Relaxed structures: YNi6Ge6

One point defect at a time was put into YNi6Ge6: Ni vacancy; Ge vacancy (site 1 of 3). The perfect cell has 39 atoms. Its lattice was held, and the atoms relaxed.

YNi6Ge6 (P-31m), relaxed in r2SCAN:
{"group": "P-31m", "cell": {"a": 5.124, "c": 7.814}, "sites": [["Ge", "2c", "1/3", "2/3", 0], ["Ge", "2d", "1/3", "2/3", 0.5], ["Ge", "2e", 0, 0, 0.3453], ["Ni", "6k", 0, 0.4972, 0.2509], ["Y", "1a", 0, 0, 0]]}

YNi6Ge6 (P-31m), relaxed in PBEsol:
{"group": "P-31m", "cell": {"a": 5.083, "c": 7.819}, "sites": [["Ge", "2c", "1/3", "2/3", 0], ["Ge", "2d", "1/3", "2/3", 0.5], ["Ge", "2e", 0, 0, 0.3448], ["Ni", "6k", 0, 0.4964, 0.2501], ["Y", "1a", 0, 0, 0]]}

A neutral Ni vacancy in YNi6Ge6 (P-31m), 39-atom cell, relaxed in r2SCAN:
38
Lattice="-7.6854 4.4371 0 -7.6854 -4.4371 0 5.1236 0 7.8143" pbc="T T T"
Ge -7.655 -1.474 0.011
Ge -12.805 -1.449 0.036
Y -10.224 0 0.008
Ge -12.805 1.449 0.036
Ge -7.655 1.474 0.011
Ni -8.964 -2.225 1.94
Ni -2.59 0 1.938
Ni -8.964 2.225 1.94
Ni -6.411 -2.296 1.954
Ni -3.833 -2.301 1.989
Ni -7.668 0 1.996
Ni -6.411 2.296 1.954
Ni -3.833 2.301 1.989
Ge -10.251 0 2.7
Ge -5.125 0 2.69
Ge 0.01 0 2.688
Ge -5.13 -2.968 3.885
Ge -7.669 -1.475 3.909
Ge -2.576 -1.464 3.9
Ge -7.669 1.475 3.909
Ge -2.576 1.464 3.9
Ge -5.13 2.968 3.885
Ge -10.224 0 5.105
Ge -5.133 0 5.118
Ge -0.015 0 5.102
Ni 2.594 0 5.748
Ni -1.279 -2.21 5.811
Ni -1.279 2.21 5.811
Ni -6.413 -2.223 5.871
Ni -3.848 -2.198 5.905
Ni -7.688 0 5.919
Ni -2.569 0 5.861
Ni -6.413 2.223 5.871
Ni -3.848 2.198 5.905
Ge 2.532 -1.47 7.81
Y 0 0 7.807
Y 5.101 0 7.797
Ge 2.532 1.47 7.81

A neutral Ni vacancy in YNi6Ge6 (P-31m), 39-atom cell, relaxed in PBEsol:
38
Lattice="-7.6249 4.4022 0 -7.6249 -4.4022 0 5.0832 0 7.8187" pbc="T T T"
Ge -7.597 -1.465 0.01
Ge -12.703 -1.422 0.044
Y -10.136 0 0.003
Ge -12.703 1.422 0.044
Ge -7.597 1.465 0.01
Ni -8.894 -2.207 1.937
Ni -2.573 0 1.938
Ni -8.894 2.207 1.937
Ni -6.359 -2.272 1.95
Ni -3.805 -2.276 1.979
Ni -7.604 0 1.984
Ni -6.359 2.272 1.95
Ni -3.805 2.276 1.979
Ge -10.181 0 2.694
Ge -5.084 0 2.688
Ge 0.018 0 2.684
Ge -5.09 -2.963 3.88
Ge -7.612 -1.467 3.91
Ge -2.55 -1.456 3.903
Ge -7.612 1.467 3.91
Ge -2.55 1.456 3.903
Ge -5.09 2.963 3.88
Ge -10.142 0 5.112
Ge -5.093 0 5.123
Ge -0.015 0 5.111
Ni -1.268 -2.198 5.84
Ni 2.565 0 5.788
Ni -1.268 2.198 5.84
Ni -6.362 -2.203 5.877
Ni -3.818 -2.184 5.896
Ni -7.623 0 5.908
Ni -2.547 0 5.871
Ni -6.362 2.203 5.877
Ni -3.818 2.184 5.896
Ge 2.512 -1.464 7.815
Y 0 0 7.814
Y 5.054 0 7.8
Ge 2.512 1.464 7.815

A neutral Ge vacancy (site 1 of 3) in YNi6Ge6 (P-31m), 39-atom cell, relaxed in r2SCAN:
{"group": "R32", "cell": {"a": 8.874, "c": 23.443}, "sites": [["Ge", "3a", 0, 0, 0], ["Ge", "6c", 0, 0, 0.1668], ["Ge", "6c", 0, 0, 0.3337], ["Ge", "9d", 0, 0.3287, 0], ["Ge", "9e", 0, 0.3396, 0.5], ["Ge", "18f", 0.0001, 0.6654, 0.0515], ["Ni", "18f", 0.0029, 0.1699, 0.5867], ["Ni", "18f", 0.0079, 0.1695, 0.7492], ["Ni", "18f", 0.0122, 0.1713, 0.9167], ["Y", "9e", 0, 0.695, 0.5]]}

A neutral Ge vacancy (site 1 of 3) in YNi6Ge6 (P-31m), 39-atom cell, relaxed in PBEsol:
{"group": "R32", "cell": {"a": 8.804, "c": 23.456}, "sites": [["Ge", "3b", 0, 0, 0.5], ["Ge", "6c", 0, 0, 0.1663], ["Ge", "6c", 0, 0, 0.3332], ["Ge", "9d", 0, 0.3388, 0], ["Ge", "9e", 0, 0.3302, 0.5], ["Ge", "18f", 0.0004, 0.6677, 0.885], ["Ni", "18f", 0.0018, 0.1688, 0.0859], ["Ni", "18f", 0.0076, 0.1694, 0.2496], ["Ni", "18f", 0.0097, 0.1705, 0.4165], ["Y", "9d", 0, 0.6938, 0]]}
